Relaxed structures from a DFT study of CpH adsorbed on Si-terminated PtSi(011) (axes b < a < c)

They can include metastable forms and reference structures, such as a clean host or a free molecule. Learned potentials proposed many of the starting structures, and made any amorphous part.

A slab (C5H6Pt48Si48), relaxed in rev-vdW-DF2 with the first 48 atoms held:
107
Lattice="13.2958 0 0 -5.9615 11.8844 0 0 0 25" pbc="T T F"
Si 6.135 1.099 6
Si 12.101 1.52 6
Si 1.321 4.07 6
Si 7.286 4.491 6
Si -3.494 7.041 6
Si 2.472 7.462 6
Si 4.988 10.012 6
Si -2.342 10.433 6
Pt 3.877 0.831 6.859
Pt 8.06 2.352 6.859
Pt -0.938 3.802 6.859
Pt 3.245 5.323 6.859
Pt 7.544 6.773 6.859
Pt -1.569 8.294 6.859
Pt 2.729 9.744 6.859
Pt 6.912 11.265 6.859
Pt 10.164 0.376 7.21
Pt 1.167 1.826 7.21
Pt 5.35 3.347 7.21
Pt 9.648 4.797 7.21
Pt 0.535 6.318 7.21
Pt 4.834 7.768 7.21
Pt -4.279 9.289 7.21
Pt 0.019 10.739 7.21
Si 7.906 0.108 8.069
Si 10.422 2.658 8.069
Si 3.091 3.079 8.069
Si 5.607 5.629 8.069
Si -1.723 6.051 8.069
Si 0.793 8.601 8.069
Si 6.758 9.022 8.069
Si -4.021 11.572 8.069
Si 4.608 0.151 9.099
Si 7.124 2.701 9.099
Si -0.206 3.122 9.099
Si 2.31 5.672 9.099
Si 8.275 6.093 9.099
Si -2.505 8.643 9.099
Si 3.461 9.065 9.099
Si 5.977 11.615 9.099
Pt 0.567 0.984 9.958
Pt 4.866 2.433 9.958
Pt 9.049 3.955 9.958
Pt 0.051 5.405 9.958
Pt 4.234 6.926 9.958
Pt 8.533 8.376 9.958
Pt -0.58 9.897 9.958
Pt 3.719 11.347 9.958
Pt 1.538 7.893 10.247
Pt 6.942 0.487 10.253
Pt 11.175 1.963 10.283
Pt 2.137 3.446 10.267
Pt 6.358 4.939 10.264
Pt -2.677 6.415 10.267
Pt 5.811 9.384 10.254
Pt -3.27 10.88 10.261
Si 1.72 10.21 11.031
Si 2.838 1.301 11.123
Si 8.941 1.651 11.117
Si -1.97 4.273 11.129
Si 4.127 4.609 11.126
Si 6.516 7.24 11.113
Si -0.698 7.581 11.124
Si 7.794 10.553 11.127
Si -0.452 1.227 12.298
Si 5.53 1.651 12.276
Si 8.056 4.212 12.282
Si 0.701 4.612 12.299
Si 3.228 7.137 12.274
Si 9.198 7.599 12.294
Si -1.61 10.142 12.291
Si 4.396 10.568 12.291
Pt 1.54 2.43 13.041
Pt 5.725 3.953 13.04
Pt 5.209 8.369 13.015
Pt 0.401 11.323 12.968
Pt 10.507 0.959 13.112
Pt 10.027 5.424 13.05
Pt 0.877 6.926 13.055
Pt 2.435 9.334 13.089
Pt -3.913 9.902 13.066
Pt 3.581 0.435 13.206
Pt 7.834 1.928 13.199
Pt -1.261 3.385 13.214
Pt 3.011 4.872 13.209
Pt 7.242 6.369 13.197
Pt -1.783 7.872 13.241
Pt 6.686 10.819 13.213
Si 0.184 9.132 14.124
Si 2.59 11.646 14.115
Si 1.294 0.186 14.171
Si 3.82 2.729 14.169
Si 9.755 3.161 14.174
Si -1.003 5.686 14.155
Si 4.961 6.114 14.164
Si 7.458 8.655 14.171
H 0.234 11.646 15.811
C 0.587 9.444 16.006
C 2.41 11.123 15.97
C 1.944 8.805 16.14
H 4.004 9.485 16.134
C 2.939 9.722 16.109
H 2.097 7.725 16.182
C 0.901 10.935 16.322
H 2.913 11.861 16.614
H -0.189 9.012 16.653
H 0.785 11.088 17.409

A slab (C5H6Pt48Si48), relaxed in rev-vdW-DF2 with the first 48 atoms held:
107
Lattice="13.2958 0 0 -5.9615 11.8844 0 0 0 25" pbc="T T F"
Si 6.135 1.099 6
Si 12.101 1.52 6
Si 1.321 4.07 6
Si 7.286 4.491 6
Si -3.494 7.041 6
Si 2.472 7.462 6
Si 4.988 10.012 6
Si -2.342 10.433 6
Pt 3.877 0.831 6.859
Pt 8.06 2.352 6.859
Pt -0.938 3.802 6.859
Pt 3.245 5.323 6.859
Pt 7.544 6.773 6.859
Pt -1.569 8.294 6.859
Pt 2.729 9.744 6.859
Pt 6.912 11.265 6.859
Pt 10.164 0.376 7.21
Pt 1.167 1.826 7.21
Pt 5.35 3.347 7.21
Pt 9.648 4.797 7.21
Pt 0.535 6.318 7.21
Pt 4.834 7.768 7.21
Pt -4.279 9.289 7.21
Pt 0.019 10.739 7.21
Si 7.906 0.108 8.069
Si 10.422 2.658 8.069
Si 3.091 3.079 8.069
Si 5.607 5.629 8.069
Si -1.723 6.051 8.069
Si 0.793 8.601 8.069
Si 6.758 9.022 8.069
Si -4.021 11.572 8.069
Si 4.608 0.151 9.099
Si 7.124 2.701 9.099
Si -0.206 3.122 9.099
Si 2.31 5.672 9.099
Si 8.275 6.093 9.099
Si -2.505 8.643 9.099
Si 3.461 9.065 9.099
Si 5.977 11.615 9.099
Pt 0.567 0.984 9.958
Pt 4.866 2.433 9.958
Pt 9.049 3.955 9.958
Pt 0.051 5.405 9.958
Pt 4.234 6.926 9.958
Pt 8.533 8.376 9.958
Pt -0.58 9.897 9.958
Pt 3.719 11.347 9.958
Pt 5.792 9.371 10.247
Pt 6.952 0.47 10.264
Pt 11.171 1.974 10.254
Pt 2.132 3.441 10.283
Pt 6.361 4.941 10.267
Pt -2.678 6.412 10.261
Pt 1.548 7.912 10.267
Pt -3.251 10.88 10.253
Si 7.782 10.572 11.031
Si 2.855 1.305 11.116
Si 8.937 1.643 11.113
Si -1.97 4.271 11.127
Si 4.129 4.611 11.129
Si 6.516 7.232 11.124
Si -0.684 7.577 11.123
Si 1.695 10.212 11.126
Si -0.434 1.241 12.291
Si 5.54 1.661 12.282
Si 8.057 4.201 12.295
Si 0.725 4.604 12.298
Si 3.233 7.151 12.299
Si 9.213 7.566 12.292
Si -1.578 10.14 12.276
Si 4.357 10.543 12.274
Pt 10.533 0.981 13.014
Pt 0.907 6.923 13.041
Pt -3.929 9.893 12.969
Pt 0.392 11.346 13.04
Pt 1.534 2.394 13.111
Pt 5.74 3.967 13.05
Pt 10.032 5.399 13.066
Pt 5.224 8.347 13.053
Pt 6.677 10.819 13.089
Pt 3.598 0.44 13.2
Pt 7.834 1.901 13.197
Pt -1.236 3.4 13.213
Pt 3.017 4.847 13.214
Pt 7.262 6.393 13.241
Pt -1.791 7.854 13.206
Pt 2.431 9.333 13.209
Si 1.338 0.111 14.114
Si 7.505 8.716 14.123
Si 3.839 2.71 14.174
Si 9.78 3.119 14.171
Si -0.989 5.697 14.171
Si 4.959 6.11 14.155
Si 0.153 9.095 14.17
Si 2.666 11.633 14.164
H -3.572 9.89 15.814
C 7.598 9.219 16.005
C -5.015 11.601 15.969
H 12.064 0.407 16.126
C 6.417 10.145 16.136
C 6.792 11.446 16.104
H 5.384 9.798 16.175
C -4.507 10.168 16.323
H 1.382 0.497 16.612
H 7.56 8.331 16.652
H -4.32 10.135 17.41
